Relaxed structures from a DFT study of SF6 adsorbed on Mo(110), with half a layer of O in threefold hollows (2×1)

They can include metastable forms and reference structures, such as a clean host or a free molecule. Learned potentials proposed many of the starting structures, and made any amorphous part.

A slab (F6Mo64O8S), relaxed in r2SCAN+rVV10 with the first 32 atoms held:
79
Lattice="10.8912 0 0 -3.6304 10.2683 0 0 0 29" pbc="T T F"
Mo 0.908 1.284 5
Mo 3.63 1.284 5
Mo 6.353 1.284 5
Mo 9.076 1.284 5
Mo 0 3.851 5
Mo 2.723 3.851 5
Mo 5.446 3.851 5
Mo 8.168 3.851 5
Mo -0.908 6.418 5
Mo 1.815 6.418 5
Mo 4.538 6.418 5
Mo 7.261 6.418 5
Mo -1.815 8.985 5
Mo 0.908 8.985 5
Mo 3.63 8.985 5
Mo 6.353 8.985 5
Mo 0 0 7.223
Mo 2.723 0 7.223
Mo 5.446 0 7.223
Mo 8.168 0 7.223
Mo -0.908 2.567 7.223
Mo 1.815 2.567 7.223
Mo 4.538 2.567 7.223
Mo 7.261 2.567 7.223
Mo -1.815 5.134 7.223
Mo 0.908 5.134 7.223
Mo 3.63 5.134 7.223
Mo 6.353 5.134 7.223
Mo -2.723 7.701 7.223
Mo 0 7.701 7.223
Mo 2.723 7.701 7.223
Mo 5.446 7.701 7.223
Mo 3.612 1.297 9.429
Mo 9.057 1.298 9.432
Mo 2.704 3.865 9.429
Mo 8.149 3.865 9.431
Mo 1.796 6.433 9.429
Mo 7.242 6.432 9.431
Mo 0.888 8.999 9.43
Mo 6.334 9 9.431
Mo 0.903 1.291 9.485
Mo 6.348 1.291 9.485
Mo -0.005 3.858 9.485
Mo 5.44 3.858 9.485
Mo -0.913 6.425 9.485
Mo 4.532 6.425 9.485
Mo -1.821 8.992 9.484
Mo 3.625 8.993 9.484
Mo 5.337 0.08 11.633
Mo 10.781 0.078 11.632
Mo 4.43 2.646 11.627
Mo 9.873 2.647 11.633
Mo 3.52 5.216 11.627
Mo 8.966 5.213 11.633
Mo 2.613 7.784 11.629
Mo 8.059 7.782 11.631
Mo 1.832 2.538 11.693
Mo 7.28 2.537 11.701
Mo 0.923 5.106 11.694
Mo 6.373 5.104 11.7
Mo 0.019 7.672 11.699
Mo 5.465 7.672 11.699
Mo -0.888 10.238 11.698
Mo 4.557 10.239 11.7
O 1.305 0.914 12.809
O 6.748 0.914 12.814
O 0.401 3.482 12.811
O 5.839 3.481 12.812
O -0.511 6.048 12.812
O 4.936 6.049 12.811
O -1.419 8.616 12.812
O 4.026 8.615 12.812
F 3.046 2.771 14.747
F 2.596 4.961 14.692
F 4.503 4.233 15.579
S 2.985 3.927 15.831
F 1.463 3.62 16.059
F 2.92 5.079 16.896
F 3.37 2.895 16.95

A slab (F6Mo64O8S), relaxed in r2SCAN+rVV10 with the first 32 atoms held:
79
Lattice="10.8912 0 0 -3.6304 10.2683 0 0 0 29" pbc="T T F"
Mo 0.908 1.284 5
Mo 3.63 1.284 5
Mo 6.353 1.284 5
Mo 9.076 1.284 5
Mo 0 3.851 5
Mo 2.723 3.851 5
Mo 5.446 3.851 5
Mo 8.168 3.851 5
Mo -0.908 6.418 5
Mo 1.815 6.418 5
Mo 4.538 6.418 5
Mo 7.261 6.418 5
Mo -1.815 8.985 5
Mo 0.908 8.985 5
Mo 3.63 8.985 5
Mo 6.353 8.985 5
Mo 0 0 7.223
Mo 2.723 0 7.223
Mo 5.446 0 7.223
Mo 8.168 0 7.223
Mo -0.908 2.567 7.223
Mo 1.815 2.567 7.223
Mo 4.538 2.567 7.223
Mo 7.261 2.567 7.223
Mo -1.815 5.134 7.223
Mo 0.908 5.134 7.223
Mo 3.63 5.134 7.223
Mo 6.353 5.134 7.223
Mo -2.723 7.701 7.223
Mo 0 7.701 7.223
Mo 2.723 7.701 7.223
Mo 5.446 7.701 7.223
Mo 3.611 1.297 9.43
Mo 9.057 1.299 9.431
Mo 2.704 3.865 9.43
Mo 8.149 3.864 9.431
Mo 1.796 6.432 9.43
Mo 7.242 6.432 9.431
Mo 0.889 8.999 9.431
Mo 6.334 9 9.43
Mo 0.902 1.291 9.485
Mo 6.347 1.291 9.485
Mo -0.005 3.858 9.485
Mo 5.44 3.858 9.484
Mo -0.913 6.426 9.484
Mo 4.532 6.425 9.485
Mo -1.821 8.992 9.484
Mo 3.625 8.992 9.485
Mo 5.336 0.08 11.632
Mo 10.782 0.08 11.631
Mo 4.429 2.644 11.629
Mo 9.873 2.648 11.633
Mo 3.519 5.212 11.631
Mo 8.965 5.213 11.632
Mo 2.613 7.781 11.631
Mo 8.059 7.782 11.63
Mo 1.834 2.536 11.696
Mo 7.279 2.538 11.7
Mo 0.922 5.105 11.693
Mo 6.372 5.104 11.698
Mo 0.019 7.672 11.698
Mo 5.465 7.673 11.697
Mo -0.889 10.238 11.699
Mo 4.557 10.241 11.699
O 1.303 0.915 12.811
O 6.748 0.915 12.812
O 0.401 3.483 12.811
O 5.837 3.482 12.812
O -0.514 6.049 12.809
O 4.94 6.053 12.808
O -1.42 8.615 12.811
O 4.027 8.618 12.81
F 3.014 4.582 14.668
F 2.796 6.792 14.926
F 1.07 5.448 15.321
S 2.549 5.536 15.849
F 4.032 5.62 16.356
F 2.304 4.277 16.757
F 2.086 6.48 17.015

A slab (F6Mo64O8S), relaxed in r2SCAN+rVV10 with the first 32 atoms held:
79
Lattice="10.8912 0 0 -3.6304 10.2683 0 0 0 29" pbc="T T F"
Mo 0.908 1.284 5
Mo 3.63 1.284 5
Mo 6.353 1.284 5
Mo 9.076 1.284 5
Mo 0 3.851 5
Mo 2.723 3.851 5
Mo 5.446 3.851 5
Mo 8.168 3.851 5
Mo -0.908 6.418 5
Mo 1.815 6.418 5
Mo 4.538 6.418 5
Mo 7.261 6.418 5
Mo -1.815 8.985 5
Mo 0.908 8.985 5
Mo 3.63 8.985 5
Mo 6.353 8.985 5
Mo 0 0 7.223
Mo 2.723 0 7.223
Mo 5.446 0 7.223
Mo 8.168 0 7.223
Mo -0.908 2.567 7.223
Mo 1.815 2.567 7.223
Mo 4.538 2.567 7.223
Mo 7.261 2.567 7.223
Mo -1.815 5.134 7.223
Mo 0.908 5.134 7.223
Mo 3.63 5.134 7.223
Mo 6.353 5.134 7.223
Mo -2.723 7.701 7.223
Mo 0 7.701 7.223
Mo 2.723 7.701 7.223
Mo 5.446 7.701 7.223
Mo 3.611 1.299 9.431
Mo 9.057 1.297 9.43
Mo 2.703 3.865 9.431
Mo 8.15 3.865 9.43
Mo 1.796 6.432 9.431
Mo 7.242 6.432 9.43
Mo 0.888 9 9.43
Mo 6.334 8.999 9.431
Mo 0.902 1.291 9.485
Mo 6.348 1.291 9.485
Mo -0.006 3.858 9.485
Mo 5.44 3.858 9.484
Mo -0.914 6.425 9.485
Mo 4.532 6.426 9.484
Mo -1.821 8.992 9.485
Mo 3.625 8.992 9.484
Mo 5.336 0.08 11.631
Mo 10.782 0.08 11.632
Mo 4.428 2.647 11.633
Mo 9.875 2.645 11.629
Mo 3.519 5.213 11.632
Mo 8.965 5.211 11.631
Mo 2.613 7.782 11.63
Mo 8.058 7.781 11.631
Mo 1.833 2.538 11.701
Mo 7.279 2.536 11.696
Mo 0.926 5.104 11.698
Mo 6.368 5.104 11.693
Mo 0.019 7.673 11.697
Mo 5.464 7.672 11.698
Mo -0.889 10.241 11.699
Mo 4.557 10.238 11.699
O 1.302 0.915 12.812
O 6.749 0.915 12.811
O 0.391 3.482 12.812
O 5.846 3.483 12.81
O 4.933 6.049 12.809
O -0.507 6.053 12.809
O -1.419 8.619 12.81
O 4.026 8.615 12.811
F 8.447 4.592 14.665
F 8.201 6.801 14.901
F 6.504 5.437 15.348
S 7.991 5.553 15.845
F -1.408 5.665 16.319
F 7.784 4.302 16.772
F 7.538 6.505 17.008

A slab (F6Mo64O8S), relaxed in r2SCAN+rVV10 with the first 32 atoms held:
79
Lattice="10.8912 0 0 -3.6304 10.2683 0 0 0 29" pbc="T T F"
Mo 0.908 1.284 5
Mo 3.63 1.284 5
Mo 6.353 1.284 5
Mo 9.076 1.284 5
Mo 0 3.851 5
Mo 2.723 3.851 5
Mo 5.446 3.851 5
Mo 8.168 3.851 5
Mo -0.908 6.418 5
Mo 1.815 6.418 5
Mo 4.538 6.418 5
Mo 7.261 6.418 5
Mo -1.815 8.985 5
Mo 0.908 8.985 5
Mo 3.63 8.985 5
Mo 6.353 8.985 5
Mo 0 0 7.223
Mo 2.723 0 7.223
Mo 5.446 0 7.223
Mo 8.168 0 7.223
Mo -0.908 2.567 7.223
Mo 1.815 2.567 7.223
Mo 4.538 2.567 7.223
Mo 7.261 2.567 7.223
Mo -1.815 5.134 7.223
Mo 0.908 5.134 7.223
Mo 3.63 5.134 7.223
Mo 6.353 5.134 7.223
Mo -2.723 7.701 7.223
Mo 0 7.701 7.223
Mo 2.723 7.701 7.223
Mo 5.446 7.701 7.223
Mo 3.612 1.297 9.429
Mo 9.057 1.298 9.432
Mo 2.704 3.865 9.429
Mo 8.149 3.865 9.432
Mo 1.796 6.433 9.429
Mo 7.242 6.432 9.431
Mo 0.888 8.999 9.43
Mo 6.334 9 9.431
Mo 0.903 1.291 9.485
Mo 6.347 1.292 9.485
Mo -0.005 3.858 9.485
Mo 5.44 3.858 9.485
Mo -0.913 6.426 9.485
Mo 4.532 6.425 9.485
Mo -1.821 8.992 9.485
Mo 3.625 8.993 9.484
Mo 5.336 0.081 11.633
Mo 10.781 0.079 11.632
Mo 4.43 2.647 11.627
Mo 9.873 2.647 11.633
Mo 3.521 5.216 11.627
Mo 8.965 5.214 11.633
Mo 2.613 7.784 11.629
Mo 8.059 7.782 11.631
Mo 1.833 2.538 11.694
Mo 7.28 2.538 11.701
Mo 0.923 5.106 11.693
Mo 6.372 5.104 11.7
Mo 0.019 7.672 11.699
Mo 5.465 7.672 11.699
Mo -0.889 10.239 11.698
Mo 4.556 10.239 11.7
O 1.304 0.915 12.809
O 6.748 0.914 12.814
O 0.399 3.483 12.81
O 5.839 3.481 12.813
O -0.511 6.048 12.812
O 4.935 6.049 12.811
O -1.419 8.616 12.812
O 4.026 8.615 12.812
F 2.494 5.081 14.66
F 2.831 2.874 14.802
F 4.373 4.29 15.553
S 2.845 4.073 15.837
F 1.312 3.858 16.096
F 2.855 5.271 16.852
F 3.191 3.071 16.994

A slab (F6Mo64O8S), relaxed in r2SCAN+rVV10 with the first 32 atoms held:
79
Lattice="10.8912 0 0 -3.6304 10.2683 0 0 0 29" pbc="T T F"
Mo 0.908 1.284 5
Mo 3.63 1.284 5
Mo 6.353 1.284 5
Mo 9.076 1.284 5
Mo 0 3.851 5
Mo 2.723 3.851 5
Mo 5.446 3.851 5
Mo 8.168 3.851 5
Mo -0.908 6.418 5
Mo 1.815 6.418 5
Mo 4.538 6.418 5
Mo 7.261 6.418 5
Mo -1.815 8.985 5
Mo 0.908 8.985 5
Mo 3.63 8.985 5
Mo 6.353 8.985 5
Mo 0 0 7.223
Mo 2.723 0 7.223
Mo 5.446 0 7.223
Mo 8.168 0 7.223
Mo -0.908 2.567 7.223
Mo 1.815 2.567 7.223
Mo 4.538 2.567 7.223
Mo 7.261 2.567 7.223
Mo -1.815 5.134 7.223
Mo 0.908 5.134 7.223
Mo 3.63 5.134 7.223
Mo 6.353 5.134 7.223
Mo -2.723 7.701 7.223
Mo 0 7.701 7.223
Mo 2.723 7.701 7.223
Mo 5.446 7.701 7.223
Mo 3.614 1.306 9.428
Mo 9.053 1.3 9.411
Mo 2.696 3.857 9.429
Mo 8.149 3.874 9.431
Mo 0.893 9.002 9.428
Mo 6.335 8.997 9.432
Mo 0.895 1.295 9.475
Mo 6.346 1.29 9.48
Mo 5.447 3.846 9.466
Mo -0.029 3.87 9.464
Mo -0.923 6.436 9.499
Mo 1.807 6.43 9.451
Mo 4.536 6.423 9.512
Mo 7.25 6.419 9.456
Mo -1.821 9.005 9.474
Mo 3.622 8.994 9.48
Mo 5.343 0.035 11.627
Mo 10.783 0.12 11.608
Mo 4.43 2.684 11.625
Mo 9.866 2.681 11.604
Mo 3.54 5.116 11.618
Mo 8.068 7.813 11.64
Mo 2.732 0 11.681
Mo 7.256 2.521 11.671
Mo 1.809 2.556 11.688
Mo 0.903 5.148 11.725
Mo 6.382 5.123 11.696
Mo 8.998 5.171 11.711
Mo -0.05 7.72 11.659
Mo 5.475 7.743 11.688
Mo 2.573 7.791 11.677
Mo 4.543 10.236 11.681
O 1.286 0.927 12.801
O 6.746 0.902 12.795
O 0.407 3.481 12.822
O 5.863 3.453 12.812
O -0.489 6.108 12.85
O 4.087 8.627 12.835
O -1.385 8.672 12.832
O 2.33 6.08 12.853
F 5.012 6.012 13.047
F 7.754 5.298 13.461
F 6.86 8.008 13.537
F -2.385 7.111 15.096
S 7.03 6.697 15.165
F 6.572 7.88 16.068
F 7.282 5.714 16.378

A slab (F6Mo64O8S), relaxed in r2SCAN+rVV10 with the first 32 atoms held:
79
Lattice="10.8912 0 0 -3.6304 10.2683 0 0 0 29" pbc="T T F"
Mo 0.908 1.284 5
Mo 3.63 1.284 5
Mo 6.353 1.284 5
Mo 9.076 1.284 5
Mo 0 3.851 5
Mo 2.723 3.851 5
Mo 5.446 3.851 5
Mo 8.168 3.851 5
Mo -0.908 6.418 5
Mo 1.815 6.418 5
Mo 4.538 6.418 5
Mo 7.261 6.418 5
Mo -1.815 8.985 5
Mo 0.908 8.985 5
Mo 3.63 8.985 5
Mo 6.353 8.985 5
Mo 0 0 7.223
Mo 2.723 0 7.223
Mo 5.446 0 7.223
Mo 8.168 0 7.223
Mo -0.908 2.567 7.223
Mo 1.815 2.567 7.223
Mo 4.538 2.567 7.223
Mo 7.261 2.567 7.223
Mo -1.815 5.134 7.223
Mo 0.908 5.134 7.223
Mo 3.63 5.134 7.223
Mo 6.353 5.134 7.223
Mo -2.723 7.701 7.223
Mo 0 7.701 7.223
Mo 2.723 7.701 7.223
Mo 5.446 7.701 7.223
Mo 3.6 1.309 9.43
Mo 9.051 1.307 9.403
Mo 8.158 3.863 9.421
Mo 1.79 6.436 9.416
Mo 7.243 6.44 9.439
Mo 0.906 9 9.45
Mo 0.886 1.284 9.464
Mo 6.344 1.304 9.484
Mo 0.002 3.855 9.478
Mo 2.721 3.856 9.456
Mo 5.445 3.856 9.497
Mo -0.924 6.43 9.461
Mo 4.522 6.417 9.462
Mo -1.817 8.994 9.493
Mo 3.631 8.987 9.492
Mo 6.352 8.98 9.456
Mo 10.751 0.173 11.57
Mo 9.909 2.642 11.629
Mo 3.518 5.327 11.605
Mo 8.969 5.268 11.604
Mo -0.967 10.258 11.649
Mo 5.275 0.175 11.655
Mo 4.456 2.527 11.719
Mo 7.294 2.547 11.678
Mo 1.827 2.588 11.728
Mo 0.89 5.126 11.67
Mo 6.361 5.069 11.676
Mo -0.036 7.716 11.677
Mo 2.679 7.703 11.665
Mo 5.475 7.693 11.713
Mo 8.097 7.704 11.73
Mo 4.557 10.24 11.672
O 6.806 0.918 12.805
O 0.374 3.522 12.821
O 5.881 3.463 12.822
O 4.978 6.002 12.816
O -0.48 6.062 12.817
O 4.066 8.623 12.812
O -1.374 8.672 12.856
O 1.341 0.886 12.997
F 1.446 8.581 13.114
F 3.206 2.982 13.335
F 6.846 8.022 13.335
S 1.834 0.641 14.812
F -3.033 9.979 14.919
F 1.16 2.009 15.097
F 2.11 0.451 16.404

A slab (F6Mo64O8S), relaxed in r2SCAN+rVV10 with the first 32 atoms held:
79
Lattice="10.8912 0 0 -3.6304 10.2683 0 0 0 29" pbc="T T F"
Mo 0.908 1.284 5
Mo 3.63 1.284 5
Mo 6.353 1.284 5
Mo 9.076 1.284 5
Mo 0 3.851 5
Mo 2.723 3.851 5
Mo 5.446 3.851 5
Mo 8.168 3.851 5
Mo -0.908 6.418 5
Mo 1.815 6.418 5
Mo 4.538 6.418 5
Mo 7.261 6.418 5
Mo -1.815 8.985 5
Mo 0.908 8.985 5
Mo 3.63 8.985 5
Mo 6.353 8.985 5
Mo 0 0 7.223
Mo 2.723 0 7.223
Mo 5.446 0 7.223
Mo 8.168 0 7.223
Mo -0.908 2.567 7.223
Mo 1.815 2.567 7.223
Mo 4.538 2.567 7.223
Mo 7.261 2.567 7.223
Mo -1.815 5.134 7.223
Mo 0.908 5.134 7.223
Mo 3.63 5.134 7.223
Mo 6.353 5.134 7.223
Mo -2.723 7.701 7.223
Mo 0 7.701 7.223
Mo 2.723 7.701 7.223
Mo 5.446 7.701 7.223
Mo 3.611 1.297 9.43
Mo 9.055 1.302 9.418
Mo 8.146 3.867 9.411
Mo 1.802 6.426 9.445
Mo 7.243 6.436 9.423
Mo 6.335 9.002 9.417
Mo 0.891 1.284 9.466
Mo 6.344 1.3 9.479
Mo -0.014 3.853 9.466
Mo 2.712 3.864 9.463
Mo 5.423 3.872 9.505
Mo -0.915 6.421 9.462
Mo 4.525 6.429 9.502
Mo -1.827 8.995 9.474
Mo 0.909 9.001 9.454
Mo 3.614 8.995 9.494
Mo 10.772 0.112 11.622
Mo 9.88 2.689 11.613
Mo 8.961 5.246 11.611
Mo 8.049 7.805 11.625
Mo 2.673 0.013 11.662
Mo 5.286 0.143 11.674
Mo 4.473 2.544 11.667
Mo 7.283 2.546 11.676
Mo 1.776 2.569 11.682
Mo 6.378 5.094 11.679
Mo 0.864 5.156 11.689
Mo 3.493 5.229 11.701
Mo -0.05 7.715 11.666
Mo 2.643 7.694 11.674
Mo 5.463 7.684 11.664
Mo 4.554 10.229 11.678
O 1.29 0.93 12.82
O 6.816 0.923 12.813
O 0.382 3.501 12.82
O 5.901 3.467 12.829
O -0.544 6.073 12.815
O 4.106 8.614 12.812
O -1.437 8.659 12.801
O 5.056 6.023 13.009
F 1.461 8.696 13.117
F 3.271 3.429 13.157
F 2.337 5.984 13.296
S 4.903 5.558 14.828
F 6.456 5.712 14.896
F 4.475 7.024 15.081
F 4.881 5.281 16.431

A slab (F6Mo64O8S), relaxed in rev-vdW-DF2 with the first 32 atoms held:
79
Lattice="10.9054 0 0 -3.6351 10.2817 0 0 0 29.0377" pbc="T T F"
Mo 0.909 1.286 5.007
Mo 3.635 1.286 5.007
Mo 6.361 1.286 5.007
Mo 9.088 1.286 5.007
Mo 0 3.856 5.007
Mo 2.727 3.856 5.007
Mo 5.453 3.856 5.007
Mo 8.179 3.856 5.007
Mo -0.909 6.426 5.007
Mo 1.817 6.426 5.007
Mo 4.544 6.426 5.007
Mo 7.27 6.426 5.007
Mo -1.817 8.997 5.007
Mo 0.909 8.997 5.007
Mo 3.635 8.997 5.007
Mo 6.361 8.997 5.007
Mo 0 0 7.232
Mo 2.727 0 7.232
Mo 5.453 0 7.232
Mo 8.179 0 7.232
Mo -0.909 2.57 7.232
Mo 1.817 2.57 7.232
Mo 4.544 2.57 7.232
Mo 7.27 2.57 7.232
Mo -1.817 5.141 7.232
Mo 0.909 5.141 7.232
Mo 3.635 5.141 7.232
Mo 6.361 5.141 7.232
Mo -2.727 7.711 7.232
Mo 0 7.711 7.232
Mo 2.727 7.711 7.232
Mo 5.453 7.711 7.232
Mo 3.615 1.3 9.44
Mo 9.067 1.301 9.442
Mo 2.706 3.871 9.44
Mo 8.159 3.871 9.442
Mo 1.797 6.442 9.44
Mo 7.25 6.441 9.442
Mo 0.888 9.012 9.441
Mo 6.341 9.012 9.441
Mo 0.902 1.293 9.497
Mo 6.354 1.294 9.497
Mo -0.007 3.864 9.496
Mo 5.446 3.864 9.496
Mo -0.916 6.434 9.497
Mo 4.536 6.434 9.496
Mo -1.825 9.004 9.497
Mo 3.628 9.005 9.497
Mo 5.34 0.087 11.648
Mo 10.792 0.086 11.647
Mo 4.432 2.657 11.643
Mo 9.882 2.658 11.648
Mo 3.522 5.23 11.642
Mo 8.974 5.227 11.648
Mo 2.613 7.8 11.646
Mo 8.066 7.799 11.647
Mo 1.827 2.548 11.704
Mo 7.281 2.549 11.71
Mo 0.917 5.12 11.705
Mo 6.372 5.119 11.709
Mo 0.011 7.689 11.709
Mo 5.463 7.69 11.708
Mo -0.898 10.259 11.708
Mo 4.554 10.26 11.71
O 1.309 0.921 12.833
O 6.76 0.921 12.837
O 0.402 3.491 12.834
O 5.851 3.491 12.835
O -0.509 6.061 12.835
O 4.945 6.062 12.833
O -1.418 8.632 12.835
O 4.034 8.631 12.835
F 2.582 5.034 14.839
F 3.085 2.83 14.894
F 4.49 4.334 15.81
S 2.951 3.986 15.996
F 1.409 3.638 16.163
F 3.317 2.94 17.136
F 2.814 5.139 17.081

A slab (F6Mo64O8S), relaxed in vdW-DF2 with the first 32 atoms held:
79
Lattice="11.1831 0 0 -3.7277 10.5435 0 0 0 29.7772" pbc="T T F"
Mo 0.932 1.318 5.134
Mo 3.727 1.318 5.134
Mo 6.523 1.318 5.134
Mo 9.319 1.318 5.134
Mo 0 3.954 5.134
Mo 2.796 3.954 5.134
Mo 5.592 3.954 5.134
Mo 8.387 3.954 5.134
Mo -0.932 6.59 5.134
Mo 1.864 6.59 5.134
Mo 4.66 6.59 5.134
Mo 7.456 6.59 5.134
Mo -1.864 9.226 5.134
Mo 0.932 9.226 5.134
Mo 3.727 9.226 5.134
Mo 6.523 9.226 5.134
Mo 0 0 7.417
Mo 2.796 0 7.417
Mo 5.592 0 7.417
Mo 8.387 0 7.417
Mo -0.932 2.636 7.417
Mo 1.864 2.636 7.417
Mo 4.66 2.636 7.417
Mo 7.456 2.636 7.417
Mo -1.864 5.272 7.417
Mo 0.932 5.272 7.417
Mo 3.727 5.272 7.417
Mo 6.523 5.272 7.417
Mo -2.796 7.907 7.417
Mo 0 7.907 7.417
Mo 2.796 7.907 7.417
Mo 5.592 7.907 7.417
Mo 0.926 1.32 9.729
Mo 3.704 1.328 9.68
Mo 6.516 1.324 9.734
Mo 9.307 1.331 9.669
Mo -0.02 3.964 9.71
Mo 2.783 3.972 9.714
Mo 5.559 3.963 9.747
Mo 8.361 3.972 9.672
Mo -0.931 6.601 9.74
Mo 1.856 6.597 9.691
Mo 7.45 6.6 9.707
Mo -1.873 9.238 9.734
Mo 3.721 9.236 9.731
Mo 6.495 9.248 9.655
Mo 0.919 9.255 9.68
Mo 4.66 6.596 9.764
Mo 11.068 0.068 11.941
Mo 10.126 2.801 11.908
Mo 2.657 7.978 11.929
Mo 8.233 8.092 11.925
Mo 5.46 0.111 11.955
Mo 1.841 2.611 11.99
Mo 7.469 2.587 11.968
Mo 4.578 2.662 11.961
Mo 0.897 5.295 11.983
Mo 3.604 5.348 12.038
Mo 6.531 5.264 11.998
Mo 9.22 5.261 12.017
Mo -0.005 7.915 11.973
Mo 5.591 7.883 11.976
Mo -0.904 10.541 12.007
Mo 4.704 10.499 12.001
O 1.314 0.924 13.133
O 6.968 0.911 13.124
O 6.086 3.527 13.14
O 0.424 3.575 13.135
O -0.523 6.259 13.123
O 4.151 8.842 13.127
O -1.445 8.866 13.126
O 5.188 6.204 13.331
F 3.429 3.582 13.553
F 2.331 6.146 13.577
F 7.961 5.636 13.715
S 5.664 5.794 15.284
F 6.166 7.314 15.392
F 4.13 6.014 15.661
F 6.054 5.523 16.891

A slab (F6Mo64O8S), relaxed in rev-vdW-DF2 with the first 32 atoms held:
79
Lattice="10.9054 0 0 -3.6351 10.2817 0 0 0 29.0377" pbc="T T F"
Mo 0.909 1.286 5.007
Mo 3.635 1.286 5.007
Mo 6.361 1.286 5.007
Mo 9.088 1.286 5.007
Mo 0 3.856 5.007
Mo 2.727 3.856 5.007
Mo 5.453 3.856 5.007
Mo 8.179 3.856 5.007
Mo -0.909 6.426 5.007
Mo 1.817 6.426 5.007
Mo 4.544 6.426 5.007
Mo 7.27 6.426 5.007
Mo -1.817 8.997 5.007
Mo 0.909 8.997 5.007
Mo 3.635 8.997 5.007
Mo 6.361 8.997 5.007
Mo 0 0 7.232
Mo 2.727 0 7.232
Mo 5.453 0 7.232
Mo 8.179 0 7.232
Mo -0.909 2.57 7.232
Mo 1.817 2.57 7.232
Mo 4.544 2.57 7.232
Mo 7.27 2.57 7.232
Mo -1.817 5.141 7.232
Mo 0.909 5.141 7.232
Mo 3.635 5.141 7.232
Mo 6.361 5.141 7.232
Mo -2.727 7.711 7.232
Mo 0 7.711 7.232
Mo 2.727 7.711 7.232
Mo 5.453 7.711 7.232
Mo 3.605 1.313 9.441
Mo 9.062 1.309 9.413
Mo 8.167 3.87 9.432
Mo 1.79 6.445 9.427
Mo 7.25 6.449 9.449
Mo 0.889 1.288 9.475
Mo 6.35 1.307 9.497
Mo 0.002 3.859 9.49
Mo 2.724 3.861 9.468
Mo 5.451 3.861 9.508
Mo -0.927 6.439 9.475
Mo 4.527 6.428 9.473
Mo -1.82 9.005 9.503
Mo 0.907 9.013 9.463
Mo 3.635 8.999 9.504
Mo 6.36 8.992 9.466
Mo 10.764 0.174 11.585
Mo 9.913 2.653 11.64
Mo 3.521 5.334 11.617
Mo 8.979 5.279 11.623
Mo 5.285 0.177 11.673
Mo 4.46 2.539 11.734
Mo 1.82 2.59 11.742
Mo 7.297 2.555 11.689
Mo 0.887 5.135 11.682
Mo 6.362 5.082 11.686
Mo -0.037 7.73 11.693
Mo 2.676 7.721 11.682
Mo 5.474 7.705 11.727
Mo 8.104 7.722 11.739
Mo -0.974 10.274 11.66
Mo 4.556 10.258 11.682
O 6.817 0.923 12.831
O 0.374 3.525 12.844
O 5.896 3.472 12.846
O 4.982 6.013 12.838
O -0.477 6.072 12.841
O 4.072 8.638 12.836
O -1.377 8.683 12.877
O 1.332 0.886 13.008
F 1.442 8.561 13.161
F 3.212 2.967 13.367
F 6.853 8.02 13.359
S 1.853 0.618 14.861
F -3.046 9.976 14.994
F 1.177 2 15.188
F 2.202 0.397 16.454

A slab (F6Mo64O8S), relaxed in vdW-DF2 with the first 32 atoms held:
79
Lattice="11.1831 0 0 -3.7277 10.5435 0 0 0 29.7772" pbc="T T F"
Mo 0.932 1.318 5.134
Mo 3.727 1.318 5.134
Mo 6.523 1.318 5.134
Mo 9.319 1.318 5.134
Mo 0 3.954 5.134
Mo 2.796 3.954 5.134
Mo 5.592 3.954 5.134
Mo 8.387 3.954 5.134
Mo -0.932 6.59 5.134
Mo 1.864 6.59 5.134
Mo 4.66 6.59 5.134
Mo 7.456 6.59 5.134
Mo -1.864 9.226 5.134
Mo 0.932 9.226 5.134
Mo 3.727 9.226 5.134
Mo 6.523 9.226 5.134
Mo 0 0 7.417
Mo 2.796 0 7.417
Mo 5.592 0 7.417
Mo 8.387 0 7.417
Mo -0.932 2.636 7.417
Mo 1.864 2.636 7.417
Mo 4.66 2.636 7.417
Mo 7.456 2.636 7.417
Mo -1.864 5.272 7.417
Mo 0.932 5.272 7.417
Mo 3.727 5.272 7.417
Mo 6.523 5.272 7.417
Mo -2.796 7.907 7.417
Mo 0 7.907 7.417
Mo 2.796 7.907 7.417
Mo 5.592 7.907 7.417
Mo 9.29 1.343 9.649
Mo 0.915 1.323 9.72
Mo 3.694 1.348 9.682
Mo 6.512 1.343 9.742
Mo 0.007 3.956 9.734
Mo 2.799 3.958 9.716
Mo 8.38 3.97 9.674
Mo -0.948 6.605 9.715
Mo 1.834 6.609 9.662
Mo 4.645 6.592 9.713
Mo 7.434 6.615 9.687
Mo 0.934 9.243 9.707
Mo 3.732 9.225 9.745
Mo 6.526 9.222 9.712
Mo 5.597 3.959 9.752
Mo -1.863 9.236 9.75
Mo 11.011 0.194 11.885
Mo 10.161 2.704 11.941
Mo 9.19 5.429 11.915
Mo 3.595 5.492 11.914
Mo 5.395 0.203 11.974
Mo 4.569 2.582 12.049
Mo 7.508 2.61 11.991
Mo 1.885 2.652 12.046
Mo 6.538 5.194 11.986
Mo 0.924 5.25 11.984
Mo -0.031 7.913 11.984
Mo 2.742 7.9 11.978
Mo 5.629 7.89 12.023
Mo 8.308 7.896 12.046
Mo -0.992 10.524 11.959
Mo 4.689 10.507 11.981
O 6.999 0.935 13.126
O 6.051 3.549 13.147
O 0.371 3.601 13.143
O 5.109 6.144 13.135
O -0.483 6.21 13.138
O 4.177 8.845 13.128
O -1.41 8.892 13.175
O 1.357 0.888 13.32
F 1.487 8.784 13.477
F 3.295 2.974 13.734
F 7.037 8.226 13.696
S 1.81 0.659 15.253
F -3.193 10.245 15.361
F 1.094 2.061 15.537
F 2.119 0.468 16.896
